Relaxed point defects in MgGa2O4 (Imma)

Each is one defect in a periodic cell, named by the atoms that it adds and removes. Nearby atoms may have rearranged, and its site needn't be the most stable one. Unless it was free, the lattice is the bulk crystal's, which may come from another functional.

One interstitial H atom (Ga32HMg16O64, charge +1), loosely relaxed in r2SCAN:
113
Lattice="-5.7976 0 -8.2689 -5.7976 0 8.2689 0 11.9088 0" pbc="T T T"
Ga -5.786 8.927 -8.118
O -5.788 2.971 -6.466
O -5.785 0.106 -6.302
O -5.785 5.837 -6.304
O -5.787 8.925 -6.199
Ga -5.787 7.343 -5.231
Ga -5.787 10.507 -5.232
O -7.324 7.415 -4.16
O -4.25 7.416 -4.16
O -7.324 10.439 -4.16
O -4.251 10.436 -4.16
O -7.33 1.467 -4.127
O -4.242 1.476 -4.116
O -7.331 4.477 -4.128
O -4.242 4.469 -4.117
Ga -8.703 2.972 -4.028
Ga -2.87 2.972 -3.976
Ga -5.776 1.307 -3.115
Ga -5.776 4.639 -3.116
O -8.685 8.927 -2.332
O -2.887 8.927 -2.329
O -8.681 6.056 -2.168
O -2.891 6.057 -2.169
O -8.681 11.798 -2.168
O -2.892 11.797 -2.169
H -7.14 2.971 -2.085
O -6.015 2.974 -2.116
O -2.966 2.972 -2.054
Mg -10.136 7.492 -2.072
Mg -7.237 7.497 -2.07
Mg -4.334 7.495 -2.069
Mg -10.136 10.361 -2.073
Mg -7.237 10.356 -2.07
Mg -4.334 10.358 -2.069
O -8.467 2.972 -2.037
O -5.788 6.06 -1.971
O -5.788 11.795 -1.971
O -5.786 8.927 -1.812
Ga -2.892 1.377 -1.089
Ga -2.892 4.567 -1.09
Ga -8.693 1.336 -1.045
Ga -8.693 4.609 -1.045
Ga -5.764 2.972 -0.082
O -10.228 1.474 -0.029
O -7.135 1.477 -0.016
O -4.447 1.482 -0.037
O -1.349 1.471 -0.038
O -10.228 4.469 -0.028
O -7.136 4.468 -0.017
O -4.447 4.462 -0.038
O -1.349 4.473 -0.039
Ga -11.591 5.959 -0.003
Ga -5.789 5.959 0.005
O -10.224 7.415 0.017
O -7.148 7.416 0.019
O -4.43 7.416 0.018
O -1.349 7.42 0.017
O -10.224 10.438 0.017
O -7.149 10.437 0.019
O -4.429 10.438 0.018
O -1.349 10.433 0.017
Ga -11.591 11.894 -0.002
Ga -5.79 11.893 0.006
Ga -5.786 8.927 0.154
Ga -8.689 7.343 1.087
Ga -2.888 7.343 1.081
Ga -8.689 10.509 1.088
Ga -2.888 10.51 1.081
O -5.782 2.972 1.851
O -5.785 0.105 1.973
Mg -1.44 1.531 2.049
Mg -1.439 4.413 2.048
O -5.785 5.839 1.972
Mg -10.133 1.536 2.061
Mg -7.235 1.529 2.082
Mg -4.335 1.525 2.071
Mg -10.133 4.408 2.061
Mg -7.235 4.415 2.082
Mg -4.335 4.42 2.069
O -8.688 8.926 2.057
O -5.787 8.926 2.072
O -2.888 8.927 2.053
O -8.685 0.105 2.162
O -2.889 0.104 2.156
O -8.685 5.839 2.161
O -2.889 5.84 2.157
O -8.681 2.972 2.328
O -2.89 2.973 2.296
Ga -5.787 7.344 3.046
Ga -5.787 10.509 3.046
Ga -8.684 8.927 3.976
Ga -2.886 8.927 3.971
Ga -8.681 5.96 4.13
Ga -2.891 5.961 4.124
O -7.326 7.419 4.11
O -4.245 7.418 4.109
O -7.326 10.434 4.109
O -4.245 10.436 4.109
Ga -8.682 11.892 4.13
Ga -2.891 11.893 4.124
O -7.329 1.47 4.168
O -4.23 1.481 4.172
O -7.329 4.475 4.168
O -4.23 4.464 4.17
Ga -5.785 1.379 5.221
Ga -5.785 4.567 5.22
O -5.731 2.973 6.185
Mg -7.235 7.491 6.198
Mg -7.235 10.363 6.198
O -5.783 6.057 6.296
O -5.783 11.797 6.297
O -5.786 8.927 6.456
Ga -5.801 2.973 8.108

One interstitial H atom (Ga32HMg16O64, charge -1), loosely relaxed in r2SCAN:
113
Lattice="-5.7976 0 -8.2689 -5.7976 0 8.2689 0 11.9088 0" pbc="T T T"
Ga -5.796 5.968 -8.252
Ga -5.796 8.962 -8.067
O -5.796 2.991 -6.452
O -5.797 0.126 -6.404
O -5.796 5.873 -6.282
Mg -7.247 4.423 -6.194
Mg -4.345 4.423 -6.194
O -5.797 9.013 -6.138
Ga -5.797 7.394 -5.216
Ga -5.797 10.646 -5.121
O -7.345 7.418 -4.154
O -4.249 7.418 -4.155
O -7.443 10.361 -4.159
O -4.15 10.36 -4.16
H -5.795 -0.001 -4.134
O -7.442 1.549 -4.111
O -4.149 1.549 -4.111
O -7.344 4.492 -4.114
O -4.248 4.492 -4.115
Ga -8.693 5.955 -4.135
Ga -2.9 5.955 -4.134
Ga -8.722 2.989 -3.981
Ga -2.87 2.989 -3.979
Ga -5.796 1.264 -3.149
Ga -5.796 4.515 -3.053
O -8.71 8.913 -2.299
O -2.882 8.913 -2.298
O -8.705 6.063 -2.16
O -2.888 6.063 -2.16
O -8.7 11.806 -2.161
O -2.893 11.805 -2.16
O -5.796 2.896 -2.131
O -8.72 2.996 -2.051
Mg -7.247 7.487 -2.075
Mg -4.346 7.488 -2.075
Mg -10.144 10.365 -2.063
Mg -7.251 10.368 -2.065
Mg -4.342 10.368 -2.065
Mg -1.448 10.364 -2.063
O -2.871 2.996 -2.049
O -5.796 6.037 -1.987
Mg -10.149 7.497 -2.048
Mg -1.443 7.497 -2.049
O -5.796 11.784 -1.865
O -5.796 8.92 -1.818
Ga -8.685 1.403 -1.094
Ga -2.907 1.402 -1.093
Ga -8.702 4.57 -1.081
Ga -2.89 4.57 -1.08
Ga -5.797 2.948 -0.201
O -10.229 1.5 -0.041
O -7.165 1.477 -0.01
O -4.427 1.477 -0.01
O -1.363 1.5 -0.04
O -10.238 4.501 -0.011
O -7.148 4.474 -0.042
O -4.445 4.474 -0.042
O -1.354 4.501 -0.011
Ga -5.796 5.942 -0.018
O -10.242 7.436 0.041
O -7.152 7.409 0.01
O -4.441 7.409 0.01
O -1.35 7.436 0.041
O -10.225 10.433 0.009
O -7.161 10.41 0.04
O -4.431 10.41 0.04
O -1.367 10.433 0.009
Ga -5.796 11.896 0.021
Ga -5.796 8.926 0.154
Ga -8.688 7.34 1.08
Ga -2.904 7.341 1.08
Ga -8.705 10.507 1.093
Ga -2.887 10.508 1.092
O -5.796 2.981 1.788
O -5.796 0.107 1.968
Mg -7.24 4.413 2.048
Mg -4.352 4.413 2.048
O -5.796 5.847 1.958
O -8.67 8.913 2.05
O -2.923 8.914 2.049
Mg -10.139 1.542 2.064
Mg -7.246 1.545 2.062
Mg -4.346 1.546 2.062
Mg -1.453 1.542 2.064
O -5.796 8.922 2.081
O -8.69 0.105 2.159
O -2.902 0.105 2.157
O -8.685 5.847 2.16
O -2.907 5.847 2.16
O -8.679 2.997 2.299
O -2.913 2.998 2.297
Ga -5.796 7.336 3.046
Ga -5.796 10.518 3.048
Ga -8.668 8.921 3.98
Ga -2.925 8.922 3.98
Ga -8.691 0 4.134
Ga -2.902 0.001 4.132
O -7.311 1.474 4.141
O -4.283 1.475 4.143
O -7.327 4.494 4.146
O -4.266 4.493 4.147
O -7.327 7.417 4.122
O -4.266 7.417 4.123
O -7.31 10.435 4.126
O -4.283 10.436 4.126
Ga -5.797 1.392 5.22
Ga -5.797 4.574 5.223
O -5.796 2.988 6.188
O -5.796 6.064 6.31
O -5.796 11.803 6.3
O -5.796 8.929 6.481
Ga -5.796 2.984 8.114
Ga -5.796 0.014 8.248

One interstitial H atom (Ga64HMg32O128, atomic moments summing to 0.8 μB), relaxed in r2SCAN:
225
Lattice="11.5953 0 -8.2689 -11.5953 0 -8.2689 0 11.9088 -8.2689" pbc="T T T"
Ga 0 10.503 -21.773
O -4.266 10.437 -20.692
O -1.569 10.403 -20.704
O 1.569 10.402 -20.705
O 4.266 10.437 -20.692
H 0.003 11.905 -20.667
Ga 0 4.565 -19.586
O -2.904 8.927 -18.858
O 2.904 8.927 -18.858
O -2.898 11.802 -18.702
O 2.898 11.802 -18.702
Mg -4.351 7.491 -18.602
Mg -1.451 7.493 -18.606
Mg 1.451 7.493 -18.606
Mg 4.351 7.491 -18.602
Mg -4.349 10.369 -18.604
Mg -1.452 10.369 -18.602
Mg 1.452 10.369 -18.601
Mg 4.35 10.369 -18.604
O 0 6.063 -18.509
O -5.799 11.801 -18.507
O 0 11.812 -18.467
O 5.799 11.801 -18.507
O -5.799 8.931 -18.346
O 0 8.934 -18.347
O 5.799 8.931 -18.346
Ga -2.899 4.565 -17.62
Ga 2.899 4.565 -17.62
Ga 0 2.977 -16.699
O -1.36 1.474 -16.566
O 1.36 1.474 -16.566
O -1.357 4.482 -16.558
O 1.357 4.483 -16.558
Ga 0 5.954 -16.538
O -7.155 7.425 -16.518
O -4.442 7.426 -16.515
O -1.357 7.426 -16.517
O 1.357 7.426 -16.517
O 4.442 7.426 -16.515
O 7.155 7.425 -16.518
O -7.156 10.438 -16.515
O -4.441 10.436 -16.516
O -1.36 10.434 -16.509
O 1.36 10.434 -16.509
O 4.441 10.436 -16.516
O 7.156 10.438 -16.515
Ga -5.799 8.931 -16.377
Ga 0 8.932 -16.376
Ga 5.799 8.931 -16.377
Ga -2.899 7.343 -15.455
Ga 2.899 7.343 -15.455
Ga -8.698 10.516 -15.452
Ga -2.902 10.516 -15.451
Ga 2.902 10.516 -15.451
Ga 8.698 10.516 -15.452
O 0 2.975 -14.728
O 0 0.097 -14.608
O -5.799 5.848 -14.567
O 0 5.846 -14.567
O 5.799 5.848 -14.567
Mg -4.349 1.54 -14.471
Mg -1.452 1.539 -14.474
Mg 1.452 1.54 -14.474
Mg 4.35 1.54 -14.471
Mg -4.351 4.417 -14.473
Mg -1.451 4.415 -14.47
Mg 1.451 4.415 -14.47
Mg 4.351 4.418 -14.473
O -8.691 8.926 -14.488
O -5.797 8.933 -14.456
O -2.9 8.929 -14.484
O 0 8.932 -14.455
O 2.9 8.929 -14.484
O 5.797 8.933 -14.456
O 8.691 8.926 -14.488
O -2.898 0.107 -14.374
O 2.898 0.107 -14.373
O -8.696 5.847 -14.373
O -2.9 5.848 -14.374
O 2.9 5.848 -14.374
O 8.696 5.848 -14.373
O -2.904 2.982 -14.217
O 2.904 2.982 -14.217
Ga -5.795 7.345 -13.489
Ga 0 7.344 -13.489
Ga 5.795 7.345 -13.489
Ga -5.793 10.521 -13.488
Ga 0 10.517 -13.484
Ga 5.793 10.521 -13.488
Ga -8.682 8.923 -12.564
Ga -2.899 8.931 -12.564
Ga 2.899 8.931 -12.564
Ga 8.682 8.923 -12.564
Ga -2.904 0 -12.404
Ga 2.904 0 -12.403
O -4.266 1.472 -12.383
O -1.569 1.506 -12.371
O 1.569 1.506 -12.371
O 4.266 1.472 -12.384
O -10.055 4.481 -12.381
O -7.34 4.482 -12.382
O -4.26 4.486 -12.384
O -1.544 4.487 -12.382
O 1.544 4.487 -12.382
O 4.26 4.486 -12.384
O 7.34 4.482 -12.382
O 10.055 4.481 -12.381
Ga -8.697 5.951 -12.402
Ga -2.898 5.957 -12.404
Ga 2.899 5.957 -12.404
Ga 8.697 5.951 -12.402
O -10.052 7.422 -12.425
O -7.335 7.422 -12.423
O -4.256 7.427 -12.425
O -1.541 7.427 -12.426
O 1.541 7.427 -12.426
O 4.256 7.427 -12.425
O 7.335 7.422 -12.423
O 10.051 7.422 -12.425
O -4.253 10.437 -12.424
O -1.542 10.436 -12.425
O 1.542 10.436 -12.425
O 4.253 10.437 -12.424
Ga -8.696 2.977 -12.243
Ga -2.913 2.985 -12.243
Ga 2.913 2.985 -12.243
Ga 8.696 2.977 -12.243
Ga -5.802 1.387 -11.319
Ga 0 1.406 -11.303
Ga 5.802 1.387 -11.319
Ga -5.8 4.564 -11.317
Ga 0 4.571 -11.322
Ga 5.8 4.564 -11.317
O -2.899 8.93 -10.595
O 2.899 8.93 -10.595
O -5.798 2.976 -10.351
O 5.799 2.976 -10.351
O -8.695 6.06 -10.432
O -2.899 6.061 -10.433
O 2.899 6.061 -10.433
O 8.695 6.06 -10.432
O -2.899 11.802 -10.433
O 2.899 11.802 -10.433
O -8.695 2.98 -10.323
O -2.904 2.983 -10.319
O 0 2.988 -10.343
O 2.904 2.983 -10.319
O 8.695 2.98 -10.323
Mg -4.348 7.493 -10.337
Mg -1.45 7.492 -10.338
Mg 1.45 7.492 -10.338
Mg 4.348 7.493 -10.337
Mg -4.347 10.369 -10.335
Mg -1.452 10.368 -10.339
Mg 1.452 10.368 -10.339
Mg 4.347 10.37 -10.335
O -5.797 6.06 -10.239
O 0 6.063 -10.24
O 5.797 6.06 -10.239
O 0 11.799 -10.249
O 0 8.931 -10.083
Ga -8.693 1.392 -9.356
Ga -2.897 1.392 -9.354
Ga 2.897 1.392 -9.354
Ga 8.693 1.392 -9.356
Ga -2.898 4.568 -9.349
Ga 2.898 4.568 -9.349
Ga -5.796 2.977 -8.43
Ga 0 2.98 -8.421
Ga 5.796 2.977 -8.429
Ga -5.798 0 -8.269
Ga 5.798 0 -8.269
O -7.154 1.472 -8.291
O -4.439 1.471 -8.291
O -1.359 1.476 -8.284
O 1.359 1.476 -8.284
O 4.439 1.471 -8.291
O 7.154 1.472 -8.291
O -7.153 4.483 -8.292
O -4.44 4.484 -8.289
O -1.357 4.484 -8.287
O 1.357 4.484 -8.287
O 4.44 4.484 -8.289
O 7.153 4.483 -8.291
Ga -5.797 5.954 -8.269
Ga 0 5.954 -8.269
Ga 5.797 5.954 -8.269
O -1.357 7.424 -8.251
O 1.357 7.424 -8.251
O -1.359 10.432 -8.254
O 1.359 10.432 -8.254
Ga 0 -0.001 -8.249
Ga 0 8.929 -8.116
Ga -2.898 7.341 -7.188
Ga 2.898 7.341 -7.188
O -5.796 2.978 -6.461
O 0 2.978 -6.454
O 5.796 2.978 -6.461
O -5.796 0.108 -6.299
O 0 0.11 -6.288
O 5.796 0.108 -6.299
O 0 5.846 -6.298
Mg -4.347 1.539 -6.203
Mg -1.451 1.541 -6.198
Mg 1.452 1.541 -6.198
Mg 4.347 1.539 -6.203
Mg -4.348 4.416 -6.201
Mg -1.45 4.416 -6.2
Mg 1.45 4.416 -6.2
Mg 4.348 4.416 -6.201
O 0 8.921 -6.194
O -2.899 0.106 -6.105
O 2.899 0.106 -6.105
O -2.899 2.978 -5.943
O 2.899 2.978 -5.943
Ga 0 7.338 -5.215
Ga -2.898 0 -4.134
Ga 2.898 0 -4.134
O -4.253 1.472 -4.114
O -1.542 1.473 -4.113
O 1.542 1.473 -4.113
O 4.253 1.472 -4.114
Ga 0 1.392 -3.054
O 0 2.977 -2.082
Ga 0 0.001 -0.019
